Relaxed structures: SrAl2As2

Films of SrAl2As2 with (11-20) faces were cut to different thicknesses. Each has the bulk's composition, and bare surfaces. Indices refer to the conventional cell of the ordered crystal (P63/mmc). The in-plane lattice was held at the bulk's, and all atoms relaxed.

SrAl2As2 (P63/mmc), relaxed in r2SCAN+D3(BJ)-ATM:
{"group": "P6_3/mmc", "cell": {"a": 4.02, "c": 17.482}, "sites": [["Al", "4f", "1/3", "2/3", 0.1766], ["As", "4f", "1/3", "2/3", 0.6191], ["Sr", "2a", 0, 0, 0]]}

The (11-20) surface of SrAl2As2 (P63/mmc), 4.0 Å film, relaxed in r2SCAN:
20
Lattice="17.5554 0 0 0 6.9929 0 0 0 15.0071" pbc="T T F"
Sr 0 3.496 6.384
Sr 8.778 3.496 6.384
As 1.869 1.127 6.487
As 6.909 1.127 6.487
As 10.647 5.866 6.487
As 15.686 5.866 6.487
Al 11.901 0.738 7.3
Al 14.432 0.738 7.3
Al 3.123 6.255 7.3
Al 5.654 6.255 7.3
Al 3.123 2.759 7.707
Al 5.654 2.759 7.707
Al 11.901 4.234 7.707
Al 14.432 4.234 7.707
As 10.647 2.37 8.52
As 15.686 2.37 8.52
As 1.869 4.623 8.52
As 6.909 4.623 8.52
Sr 0 0 8.623
Sr 8.778 0 8.623

The (11-20) surface of SrAl2As2 (P63/mmc), 4.0 Å film, relaxed in PBEsol:
20
Lattice="17.4441 0 0 0 6.9525 0 0 0 15.0071" pbc="T T F"
Sr 0 3.476 6.405
Sr 8.722 3.476 6.405
As 1.829 1.103 6.458
As 6.893 1.103 6.458
As 10.552 5.849 6.458
As 15.615 5.849 6.458
Al 11.817 0.746 7.315
Al 14.349 0.746 7.315
Al 3.095 6.206 7.315
Al 5.627 6.206 7.315
Al 3.095 2.73 7.692
Al 5.627 2.73 7.692
Al 11.817 4.223 7.692
Al 14.349 4.223 7.692
As 10.552 2.373 8.549
As 15.615 2.373 8.549
As 1.829 4.579 8.549
As 6.893 4.579 8.549
Sr 0 0 8.602
Sr 8.722 0 8.602

The (11-20) surface of SrAl2As2 (P63/mmc), 6.0 Å film, relaxed in r2SCAN:
30
Lattice="17.5554 0 0 0 6.9929 0 0 0 17.0142" pbc="T T F"
As 1.984 1.237 6.383
As 6.794 1.237 6.383
Sr 0 3.496 6.351
Sr 8.778 3.496 6.351
As 10.762 5.756 6.383
As 15.572 5.756 6.383
Al 11.926 0.717 7.052
Al 14.407 0.717 7.052
Al 3.148 6.276 7.052
Al 5.629 6.276 7.052
Sr 0 0 8.507
Sr 8.778 0 8.507
Al 2.948 2.11 8.507
Al 5.829 2.11 8.507
As 10.816 2.446 8.507
As 15.517 2.446 8.507
As 2.039 4.547 8.507
As 6.739 4.547 8.507
Al 11.726 4.883 8.507
Al 14.607 4.883 8.507
Al 11.926 0.717 9.962
Al 14.407 0.717 9.962
Al 3.148 6.276 9.962
Al 5.629 6.276 9.962
As 1.984 1.237 10.631
As 6.794 1.237 10.631
As 10.762 5.756 10.631
As 15.572 5.756 10.631
Sr 0 3.496 10.663
Sr 8.778 3.496 10.663

The (11-20) surface of SrAl2As2 (P63/mmc), 6.0 Å film, relaxed in PBEsol:
30
Lattice="17.4441 0 0 0 6.9525 0 0 0 17.0142" pbc="T T F"
As 1.949 1.224 6.375
As 6.773 1.224 6.375
Sr 0 3.476 6.381
Sr 8.722 3.476 6.381
As 10.671 5.729 6.375
As 15.495 5.729 6.375
Al 11.841 0.725 7.058
Al 14.325 0.725 7.058
Al 3.119 6.227 7.058
Al 5.603 6.227 7.058
Sr 0 0 8.507
Sr 8.722 0 8.507
Al 2.936 2.063 8.507
Al 5.786 2.063 8.507
As 10.735 2.46 8.507
As 15.432 2.46 8.507
As 2.013 4.492 8.507
As 6.71 4.492 8.507
Al 11.658 4.889 8.507
Al 14.508 4.889 8.507
Al 11.841 0.725 9.956
Al 14.325 0.725 9.956
Al 3.119 6.227 9.956
Al 5.603 6.227 9.956
As 1.949 1.224 10.639
As 6.773 1.224 10.639
Sr 0 3.476 10.633
Sr 8.722 3.476 10.633
As 10.671 5.729 10.639
As 15.495 5.729 10.639

The (11-20) surface of SrAl2As2 (P63/mmc), 8.0 Å film, relaxed in r2SCAN:
40
Lattice="17.5554 0 0 0 6.9929 0 0 0 19.0213" pbc="T T F"
As 1.981 1.253 6.41
As 6.797 1.253 6.41
Sr 0 3.496 6.389
Sr 8.778 3.496 6.389
As 10.759 5.74 6.41
As 15.574 5.74 6.41
Al 11.918 0.643 7.179
Al 14.416 0.643 7.179
Al 3.14 6.35 7.179
Al 5.638 6.35 7.179
Sr 0 0 8.419
Sr 8.778 0 8.419
Al 3.079 2.29 8.394
Al 5.699 2.29 8.394
Al 11.857 4.703 8.394
Al 14.477 4.703 8.394
As 10.808 2.377 8.479
As 15.526 2.377 8.479
As 2.03 4.616 8.479
As 6.748 4.616 8.479
As 2.03 1.119 10.542
As 6.748 1.119 10.542
As 10.808 5.874 10.542
As 15.526 5.874 10.542
Al 11.857 1.207 10.628
Al 14.477 1.207 10.628
Sr 0 3.496 10.602
Sr 8.778 3.496 10.602
Al 3.079 5.786 10.628
Al 5.699 5.786 10.628
Al 3.14 2.853 11.843
Al 5.638 2.853 11.843
Al 11.918 4.14 11.843
Al 14.416 4.14 11.843
Sr 0 0 12.632
Sr 8.778 0 12.632
As 10.759 2.243 12.611
As 15.574 2.243 12.611
As 1.981 4.75 12.611
As 6.797 4.75 12.611

The (11-20) surface of SrAl2As2 (P63/mmc), 8.0 Å film, relaxed in PBEsol:
40
Lattice="17.4441 0 0 0 6.9525 0 0 0 19.0213" pbc="T T F"
As 1.966 1.25 6.406
As 6.756 1.25 6.406
Sr 0 3.476 6.418
Sr 8.722 3.476 6.418
As 10.688 5.702 6.406
As 15.478 5.702 6.406
Al 11.842 0.599 7.303
Al 14.324 0.599 7.303
Al 3.12 6.354 7.303
Al 5.602 6.354 7.303
Sr 0 0 8.406
Sr 8.722 0 8.406
Al 3.049 2.258 8.416
Al 5.673 2.258 8.416
Al 11.771 4.695 8.416
Al 14.395 4.695 8.416
As 10.702 2.386 8.5
As 15.465 2.386 8.5
As 1.98 4.566 8.5
As 6.742 4.566 8.5
As 1.98 1.09 10.521
As 6.742 1.09 10.521
As 10.702 5.862 10.521
As 15.465 5.862 10.521
Al 11.771 1.218 10.605
Al 14.395 1.218 10.605
Sr 0 3.476 10.615
Sr 8.722 3.476 10.615
Al 3.049 5.734 10.605
Al 5.673 5.734 10.605
Al 3.12 2.877 11.718
Al 5.602 2.877 11.718
Al 11.842 4.075 11.718
Al 14.324 4.075 11.718
Sr 0 0 12.603
Sr 8.722 0 12.603
As 10.688 2.226 12.615
As 15.478 2.226 12.615
As 1.966 4.727 12.615
As 6.756 4.727 12.615

The (11-20) surface of SrAl2As2 (P63/mmc), 8.0 Å film, relaxed in r2SCAN+D3(BJ)-ATM:
40
Lattice="17.4772 0 0 0 6.9632 0 0 0 19.0213" pbc="T T F"
As 1.973 1.243 6.407
As 6.765 1.243 6.407
Sr 0 3.482 6.388
Sr 8.739 3.482 6.388
As 10.712 5.721 6.407
As 15.504 5.721 6.407
Al 11.863 0.65 7.183
Al 14.353 0.65 7.183
Al 3.125 6.313 7.183
Al 5.614 6.313 7.183
Sr 0 0 8.419
Sr 8.739 0 8.419
Al 3.064 2.269 8.396
Al 5.675 2.269 8.396
Al 11.802 4.694 8.396
Al 14.414 4.694 8.396
As 10.755 2.376 8.486
As 15.461 2.376 8.486
As 2.016 4.587 8.486
As 6.722 4.587 8.486
As 2.016 1.105 10.535
As 6.722 1.105 10.535
As 10.755 5.858 10.535
As 15.461 5.858 10.535
Al 11.802 1.212 10.625
Al 14.414 1.212 10.625
Sr 0 3.482 10.602
Sr 8.739 3.482 10.602
Al 3.064 5.751 10.625
Al 5.675 5.751 10.625
Al 3.125 2.831 11.838
Al 5.614 2.831 11.838
Al 11.863 4.132 11.838
Al 14.353 4.132 11.838
Sr 0 0 12.633
Sr 8.739 0 12.633
As 10.712 2.239 12.614
As 15.504 2.239 12.614
As 1.973 4.724 12.614
As 6.765 4.724 12.614
